Relaxed structures from a DFT study of Ru(acac)3 adsorbed on Ru(10-11)

They can include metastable forms and reference structures, such as a clean host or a free molecule. Learned potentials proposed many of the starting structures, and made any amorphous part.

A slab (C15H21O6Ru97), relaxed in rev-vdW-DF2 with the first 48 atoms held:
139
Lattice="12.7002 0 0 -2.2867 12.4927 0 0 0 27.5" pbc="T T F"
Ru -0.196 1.928 6
Ru 6.154 1.928 6
Ru 1.54 4.01 6
Ru 7.89 4.01 6
Ru 3.275 6.092 6
Ru 9.625 6.092 6
Ru -1.339 8.174 6
Ru 5.011 8.174 6
Ru 0.396 10.256 6
Ru 6.746 10.256 6
Ru 2.132 12.338 6
Ru 8.482 12.338 6
Ru 2.401 1.528 6.343
Ru 8.751 1.528 6.343
Ru 4.136 3.61 6.343
Ru 10.486 3.61 6.343
Ru -0.478 5.692 6.343
Ru 5.872 5.692 6.343
Ru 1.257 7.774 6.343
Ru 7.607 7.774 6.343
Ru 2.993 9.856 6.343
Ru 9.343 9.856 6.343
Ru -1.622 11.938 6.343
Ru 4.728 11.938 6.343
Ru 4.419 1.61 8.058
Ru 10.769 1.61 8.058
Ru -0.196 3.692 8.058
Ru 6.154 3.692 8.058
Ru 1.54 5.774 8.058
Ru 7.89 5.774 8.058
Ru 3.275 7.856 8.058
Ru 9.625 7.856 8.058
Ru -1.339 9.939 8.058
Ru 5.011 9.939 8.058
Ru 0.396 12.021 8.058
Ru 6.746 12.021 8.058
Ru 0.665 1.21 8.401
Ru 7.015 1.21 8.401
Ru 2.401 3.292 8.401
Ru 8.751 3.292 8.401
Ru 4.136 5.374 8.401
Ru 10.486 5.374 8.401
Ru -0.478 7.456 8.401
Ru 5.872 7.456 8.401
Ru 1.257 9.539 8.401
Ru 7.607 9.539 8.401
Ru 2.993 11.621 8.401
Ru 9.343 11.621 8.401
Ru 9.028 1.308 10.145
Ru 4.404 3.38 10.145
Ru 10.767 3.394 10.143
Ru -0.213 5.478 10.093
Ru 1.507 7.56 10.092
Ru 3.268 9.618 10.138
Ru 2.679 1.299 10.158
Ru 6.128 5.459 10.191
Ru 7.876 7.548 10.162
Ru 9.623 9.621 10.15
Ru -1.347 11.714 10.152
Ru 5.011 11.705 10.152
Ru 5.258 0.881 10.471
Ru 11.62 0.896 10.48
Ru 0.683 2.986 10.494
Ru 6.989 2.969 10.503
Ru 2.413 5.067 10.511
Ru 8.719 5.066 10.49
Ru 10.477 7.132 10.469
Ru 4.109 7.159 10.495
Ru -0.488 9.227 10.47
Ru 5.864 9.244 10.49
Ru 1.256 11.307 10.459
Ru 7.602 11.312 10.481
Ru 7.324 0.941 12.133
Ru 9.075 3.057 12.136
Ru 10.832 5.113 12.12
Ru -0.177 7.2 12.11
Ru 6.204 7.229 12.144
Ru 1.54 9.274 12.113
Ru 7.921 9.288 12.144
Ru 9.659 11.351 12.145
Ru 0.974 0.93 12.15
Ru 2.658 3.032 12.166
Ru 4.471 5.124 12.236
Ru 3.325 11.306 12.19
Ru 9.965 0.613 12.404
Ru 11.623 2.657 12.413
Ru 8.777 6.836 12.423
Ru 4.132 8.871 12.409
Ru 10.489 8.903 12.425
Ru -0.493 10.973 12.423
Ru 3.554 0.53 12.515
Ru 5.338 2.603 12.484
Ru 7.104 4.758 12.511
Ru 2.374 6.857 12.516
Ru 5.944 11.014 12.469
Ru 0.674 4.744 12.556
O 5.113 12.467 13.997
O 2.672 3.366 14.225
C 4.042 11.64 14.245
C 2.631 12.059 14.236
O 4.251 5.844 14.266
C 1.586 4.196 14.436
C 4.343 0.886 14.509
O 5.26 1.938 14.476
Ru 4.644 3.902 14.464
C 1.772 5.637 14.49
C 3.007 6.425 14.491
O 6.626 4.46 14.647
H 2.013 11.267 14.669
H 9.219 4.329 15.045
H 0.967 6.153 15.019
H 0.328 2.558 15.058
H 8.746 6.027 15.123
H 5.275 10.041 15.084
C 4.397 10.656 15.34
C 0.591 3.574 15.395
H 4.033 8.057 15.397
H -0.327 4.173 15.459
H 2.687 0.065 15.616
C 3.119 7.477 15.564
H 2.246 8.144 15.565
H 3.55 10.01 15.581
C 3.394 0.903 15.691
H 2.831 1.837 15.748
C 8.673 5.063 15.664
C 7.239 4.663 15.777
H 4.652 11.246 16.24
H 1.044 3.502 16.402
O 4.347 3.971 16.523
H 3.982 0.788 16.621
H 9.152 5.162 16.645
H 3.202 6.989 16.554
C 6.633 4.529 17.033
C 5.296 4.219 17.35
H 7.288 4.713 17.883
C 4.882 4.17 18.799
H 4.487 3.168 19.028
H 4.062 4.884 18.968
H 5.708 4.397 19.481

A slab (C15H21O6Ru97), relaxed in rev-vdW-DF2 with the first 48 atoms held:
139
Lattice="12.7002 0 0 -2.2867 12.4927 0 0 0 27.5" pbc="T T F"
Ru -0.196 1.928 6
Ru 6.154 1.928 6
Ru 1.54 4.01 6
Ru 7.89 4.01 6
Ru 3.275 6.092 6
Ru 9.625 6.092 6
Ru -1.339 8.174 6
Ru 5.011 8.174 6
Ru 0.396 10.256 6
Ru 6.746 10.256 6
Ru 2.132 12.338 6
Ru 8.482 12.338 6
Ru 2.401 1.528 6.343
Ru 8.751 1.528 6.343
Ru 4.136 3.61 6.343
Ru 10.486 3.61 6.343
Ru -0.478 5.692 6.343
Ru 5.872 5.692 6.343
Ru 1.257 7.774 6.343
Ru 7.607 7.774 6.343
Ru 2.993 9.856 6.343
Ru 9.343 9.856 6.343
Ru -1.622 11.938 6.343
Ru 4.728 11.938 6.343
Ru 4.419 1.61 8.058
Ru 10.769 1.61 8.058
Ru -0.196 3.692 8.058
Ru 6.154 3.692 8.058
Ru 1.54 5.774 8.058
Ru 7.89 5.774 8.058
Ru 3.275 7.856 8.058
Ru 9.625 7.856 8.058
Ru -1.339 9.939 8.058
Ru 5.011 9.939 8.058
Ru 0.396 12.021 8.058
Ru 6.746 12.021 8.058
Ru 0.665 1.21 8.401
Ru 7.015 1.21 8.401
Ru 2.401 3.292 8.401
Ru 8.751 3.292 8.401
Ru 4.136 5.374 8.401
Ru 10.486 5.374 8.401
Ru -0.478 7.456 8.401
Ru 5.872 7.456 8.401
Ru 1.257 9.539 8.401
Ru 7.607 9.539 8.401
Ru 2.993 11.621 8.401
Ru 9.343 11.621 8.401
Ru 2.669 1.304 10.145
Ru 9.02 1.297 10.134
Ru 4.413 3.385 10.145
Ru 10.761 3.381 10.144
Ru 6.137 5.462 10.145
Ru 1.524 7.548 10.131
Ru 3.26 9.637 10.124
Ru 4.997 11.714 10.146
Ru -0.198 5.467 10.15
Ru 7.88 7.55 10.173
Ru 9.613 9.639 10.169
Ru -1.356 11.709 10.163
Ru 5.276 0.908 10.471
Ru 11.626 0.867 10.498
Ru 0.655 2.984 10.475
Ru 7.004 3 10.465
Ru 2.415 5.061 10.482
Ru 8.734 5.076 10.47
Ru 4.121 7.148 10.499
Ru 10.46 7.164 10.493
Ru -0.499 9.228 10.487
Ru 5.878 9.224 10.518
Ru 1.238 11.316 10.469
Ru 7.613 11.282 10.527
Ru 0.987 1.001 12.133
Ru 7.313 0.97 12.123
Ru 2.697 3.025 12.139
Ru 9.071 3.035 12.123
Ru 10.824 5.097 12.13
Ru -0.141 7.173 12.137
Ru 1.528 9.297 12.112
Ru 3.287 11.383 12.117
Ru 4.454 5.134 12.227
Ru 6.166 7.167 12.169
Ru 7.895 9.297 12.197
Ru 9.633 11.402 12.203
Ru 3.554 0.593 12.412
Ru 9.871 0.623 12.406
Ru 5.279 2.625 12.414
Ru 11.624 2.664 12.42
Ru 0.658 4.725 12.429
Ru 7.057 4.668 12.407
Ru 4.09 8.907 12.441
Ru 8.811 6.769 12.491
Ru 2.398 6.85 12.53
Ru 10.58 8.858 12.48
Ru -0.413 11.008 12.463
Ru 5.874 11.017 12.53
H 8.565 6.051 14.216
O 5.975 6.687 14.168
O 9.68 11.271 14.247
C 4.952 5.726 14.28
Ru 5.903 8.733 14.341
O 7.96 9.114 14.286
C 3.566 6.163 14.426
C 9.039 8.299 14.443
H -0.146 11.488 14.357
C 3.041 7.502 14.54
O 3.854 8.639 14.475
C 10.596 10.354 14.509
C 10.318 8.949 14.642
O 5.923 10.751 14.648
H 6.381 4.225 14.941
H 2.932 5.4 14.884
H 9.686 0.496 15.013
C 8.842 6.915 14.966
H 7.946 0.811 15.141
H 11.092 8.343 15.12
C -0.804 10.87 15.068
C 5.399 4.638 15.24
H 1.374 8.675 15.201
H 4.678 3.808 15.255
H 9.747 6.543 15.461
H 1.174 6.92 15.468
C 1.893 7.75 15.491
H -0.175 10.082 15.497
C 8.791 0.318 15.649
H 7.965 6.879 15.63
C 6.274 11.344 15.753
H -1.038 11.637 15.826
H 5.498 5.056 16.26
O 6.088 8.37 16.36
H 2.281 7.873 16.52
H 8.967 0.777 16.63
C 6.422 10.671 16.971
C 6.288 9.296 17.229
H 6.653 11.301 17.829
C 6.389 8.797 18.648
H 7.167 8.022 18.711
H 5.438 8.323 18.935
H 6.617 9.6 19.357

A slab (C15H21O6Ru97), relaxed in rev-vdW-DF2 with the first 48 atoms held:
139
Lattice="12.7002 0 0 -2.2867 12.4927 0 0 0 27.5" pbc="T T F"
Ru -0.196 1.928 6
Ru 6.154 1.928 6
Ru 1.54 4.01 6
Ru 7.89 4.01 6
Ru 3.275 6.092 6
Ru 9.625 6.092 6
Ru -1.339 8.174 6
Ru 5.011 8.174 6
Ru 0.396 10.256 6
Ru 6.746 10.256 6
Ru 2.132 12.338 6
Ru 8.482 12.338 6
Ru 2.401 1.528 6.343
Ru 8.751 1.528 6.343
Ru 4.136 3.61 6.343
Ru 10.486 3.61 6.343
Ru -0.478 5.692 6.343
Ru 5.872 5.692 6.343
Ru 1.257 7.774 6.343
Ru 7.607 7.774 6.343
Ru 2.993 9.856 6.343
Ru 9.343 9.856 6.343
Ru -1.622 11.938 6.343
Ru 4.728 11.938 6.343
Ru 4.419 1.61 8.058
Ru 10.769 1.61 8.058
Ru -0.196 3.692 8.058
Ru 6.154 3.692 8.058
Ru 1.54 5.774 8.058
Ru 7.89 5.774 8.058
Ru 3.275 7.856 8.058
Ru 9.625 7.856 8.058
Ru -1.339 9.939 8.058
Ru 5.011 9.939 8.058
Ru 0.396 12.021 8.058
Ru 6.746 12.021 8.058
Ru 0.665 1.21 8.401
Ru 7.015 1.21 8.401
Ru 2.401 3.292 8.401
Ru 8.751 3.292 8.401
Ru 4.136 5.374 8.401
Ru 10.486 5.374 8.401
Ru -0.478 7.456 8.401
Ru 5.872 7.456 8.401
Ru 1.257 9.539 8.401
Ru 7.607 9.539 8.401
Ru 2.993 11.621 8.401
Ru 9.343 11.621 8.401
Ru 2.666 1.292 10.14
Ru 9.023 1.293 10.147
Ru 4.409 3.378 10.141
Ru 6.149 5.456 10.145
Ru 7.893 7.539 10.14
Ru 3.276 9.635 10.146
Ru 9.604 9.643 10.112
Ru -1.382 11.724 10.09
Ru 10.763 3.379 10.151
Ru -0.196 5.471 10.157
Ru 1.52 7.558 10.202
Ru 5.008 11.7 10.182
Ru 5.284 0.87 10.486
Ru 11.622 0.901 10.466
Ru 0.656 2.998 10.468
Ru 7.013 2.974 10.471
Ru 2.393 5.082 10.486
Ru 8.745 5.055 10.477
Ru 10.5 7.147 10.481
Ru 4.101 7.164 10.488
Ru -0.497 9.232 10.519
Ru 5.861 9.233 10.456
Ru 1.252 11.268 10.526
Ru 7.592 11.303 10.484
Ru 0.975 0.934 12.128
Ru 7.333 0.997 12.124
Ru 2.705 3.033 12.128
Ru 9.062 3.041 12.139
Ru 4.455 5.106 12.139
Ru 10.786 5.09 12.128
Ru 6.206 7.17 12.103
Ru 7.943 9.265 12.115
Ru 9.64 11.383 12.113
Ru -0.235 7.185 12.19
Ru 1.595 9.282 12.24
Ru 3.3 11.404 12.181
Ru 3.518 0.604 12.401
Ru 9.924 0.611 12.412
Ru 11.632 2.644 12.421
Ru 5.26 2.668 12.409
Ru 0.671 4.689 12.422
Ru 7.009 4.724 12.425
Ru 8.743 6.793 12.418
Ru 2.425 6.735 12.496
Ru 4.24 8.818 12.469
Ru 10.45 8.896 12.54
Ru -0.492 11.001 12.524
Ru 6.009 10.991 12.626
O -0.465 7.225 14.196
O 0.944 9.378 14.256
O 3.192 11.36 14.361
C 11.188 8.026 14.461
O 4.921 8.927 14.464
Ru 2.928 9.323 14.487
C -1.387 9.479 14.523
C 5.903 9.913 14.541
C -0.113 10.223 14.494
O 2.565 7.288 14.611
H 7.457 8.446 14.695
C 4.337 11.962 14.672
H 5.607 1.368 14.794
H 9.713 6.468 14.767
C 5.585 11.299 14.782
H 2.652 4.69 14.988
H 0.941 5.185 15.007
H 10.509 9.996 15.054
H 7.365 1.453 15.158
C 7.127 9.357 15.22
H 7.948 10.087 15.223
H 6.377 11.895 15.244
C 6.458 0.843 15.258
C 10.137 7.342 15.306
H 1.003 11.877 15.326
C 1.893 5.234 15.575
H 9.327 8.014 15.604
C 0.109 11.281 15.552
H -0.76 11.951 15.607
C 2.284 6.667 15.721
H 10.627 6.943 16.214
H 6.23 0.718 16.334
H 6.873 9.077 16.26
H 1.748 4.743 16.545
H 0.252 10.798 16.537
O 2.935 9.549 16.551
C 2.349 7.256 16.991
C 2.681 8.577 17.349
H 2.126 6.586 17.819
C 2.751 8.941 18.811
H 2.091 9.799 19.006
H 3.775 9.262 19.055
H 2.471 8.108 19.465

A slab (C15H21O6Ru97), relaxed in rev-vdW-DF2 with the first 48 atoms held:
139
Lattice="12.7002 0 0 -2.2867 12.4927 0 0 0 27.5" pbc="T T F"
Ru -0.196 1.928 6
Ru 6.154 1.928 6
Ru 1.54 4.01 6
Ru 7.89 4.01 6
Ru 3.275 6.092 6
Ru 9.625 6.092 6
Ru -1.339 8.174 6
Ru 5.011 8.174 6
Ru 0.396 10.256 6
Ru 6.746 10.256 6
Ru 2.132 12.338 6
Ru 8.482 12.338 6
Ru 2.401 1.528 6.343
Ru 8.751 1.528 6.343
Ru 4.136 3.61 6.343
Ru 10.486 3.61 6.343
Ru -0.478 5.692 6.343
Ru 5.872 5.692 6.343
Ru 1.257 7.774 6.343
Ru 7.607 7.774 6.343
Ru 2.993 9.856 6.343
Ru 9.343 9.856 6.343
Ru -1.622 11.938 6.343
Ru 4.728 11.938 6.343
Ru 4.419 1.61 8.058
Ru 10.769 1.61 8.058
Ru -0.196 3.692 8.058
Ru 6.154 3.692 8.058
Ru 1.54 5.774 8.058
Ru 7.89 5.774 8.058
Ru 3.275 7.856 8.058
Ru 9.625 7.856 8.058
Ru -1.339 9.939 8.058
Ru 5.011 9.939 8.058
Ru 0.396 12.021 8.058
Ru 6.746 12.021 8.058
Ru 0.665 1.21 8.401
Ru 7.015 1.21 8.401
Ru 2.401 3.292 8.401
Ru 8.751 3.292 8.401
Ru 4.136 5.374 8.401
Ru 10.486 5.374 8.401
Ru -0.478 7.456 8.401
Ru 5.872 7.456 8.401
Ru 1.257 9.539 8.401
Ru 7.607 9.539 8.401
Ru 2.993 11.621 8.401
Ru 9.343 11.621 8.401
Ru 9.025 1.298 10.147
Ru -0.202 5.449 10.133
Ru 6.142 5.462 10.148
Ru 7.881 7.55 10.143
Ru 1.554 7.558 10.143
Ru -1.359 11.719 10.136
Ru 5.009 11.712 10.149
Ru 2.671 1.307 10.151
Ru 4.393 3.384 10.158
Ru 10.763 3.367 10.154
Ru 3.265 9.614 10.156
Ru 9.626 9.621 10.151
Ru 5.27 0.908 10.472
Ru 11.621 0.884 10.463
Ru 0.645 2.994 10.488
Ru 6.998 2.973 10.485
Ru 2.376 5.073 10.516
Ru 8.757 5.052 10.484
Ru 4.122 7.139 10.492
Ru 10.476 7.099 10.458
Ru 5.855 9.221 10.474
Ru -0.472 9.251 10.493
Ru 1.254 11.299 10.479
Ru 7.611 11.292 10.472
Ru -0.182 7.237 12.03
Ru 0.97 0.914 12.109
Ru 7.316 0.958 12.145
Ru 9.031 3.024 12.142
Ru 4.463 5.111 12.145
Ru 6.172 7.201 12.141
Ru 7.909 9.277 12.137
Ru 3.327 11.375 12.118
Ru 9.631 11.374 12.122
Ru 2.671 3.031 12.215
Ru 10.813 5.092 12.2
Ru 1.577 9.333 12.2
Ru 3.566 0.589 12.404
Ru 9.87 0.562 12.415
Ru 5.269 2.651 12.425
Ru 7.023 4.746 12.415
Ru 8.719 6.813 12.402
Ru 4.197 8.928 12.43
Ru 5.885 10.99 12.419
Ru 11.637 2.555 12.521
Ru 0.715 4.79 12.532
Ru 2.449 6.826 12.531
Ru 10.485 8.869 12.562
Ru -0.445 11.012 12.551
O 1.402 3.413 13.944
C 0.261 2.708 14.317
C 11.454 4.829 14.338
O 1.282 9.359 14.33
O -0.001 5.484 14.421
Ru 0.488 7.476 14.392
O -1.447 8.183 14.402
C 11.693 3.371 14.516
C 0.559 10.507 14.525
O 2.367 6.779 14.649
C 10.861 9.466 14.625
H 1.327 0.875 14.665
C -0.862 10.551 14.666
H 2.388 11.642 14.713
H 4.256 4.96 14.965
H 10.073 6.402 14.97
H 4.967 6.568 15.121
H 3.208 0.052 15.216
C 0.591 1.516 15.177
H 10.977 2.84 15.153
H 9.491 4.728 15.211
C 10.371 5.384 15.248
H -1.235 11.438 15.184
C 1.405 11.556 15.207
H 8.912 8.82 15.299
H 12.393 0.924 15.396
H 9.174 10.579 15.381
C 9.653 9.599 15.523
C 4.301 5.847 15.625
C 2.937 6.428 15.77
H 1.044 1.869 16.122
H 10.758 5.416 16.286
H 1.585 11.249 16.254
O 0.208 7.571 16.465
H 4.73 5.56 16.592
H 9.971 9.504 16.578
C 2.334 6.594 17.017
C 1.067 7.146 17.312
H 2.929 6.271 17.87
C 0.641 7.264 18.754
H -0.298 6.709 18.901
H 0.431 8.318 18.987
H 1.399 6.885 19.449
